Relaxed surfaces of Cu6AsSe (P4mm)

Miller indices refer to the conventional cell with roughly a = 3.6 Å, c = 8.9 Å. A slab's termination, or an adsorbate's site, needn't be the most stable one. Unless it was free, the lattice is the bulk crystal's, which may come from another functional.

A (001) slab (2 As, 12 Cu and 2 Se atoms), relaxed in r2SCAN+D4 with the first 6 atoms held:
16
Lattice="3.6518 0 0 0 3.6518 0 0 0 29.5337" pbc="T T F"
Cu 1.826 0 12.094
Cu 0 1.826 12.094
As 0 0 13.649
Se 1.826 1.826 15.885
Cu 1.826 0 17.437
Cu 0 1.826 17.437
Se 1.826 1.826 7.081
Cu 1.826 0 8.612
Cu 0 1.826 8.612
Cu 1.826 1.826 10.331
Cu 0 0 10.388
Cu 1.826 1.826 19.141
Cu 0 0 19.202
Cu 1.826 0 20.915
Cu 0 1.826 20.915
As 0 0 22.462
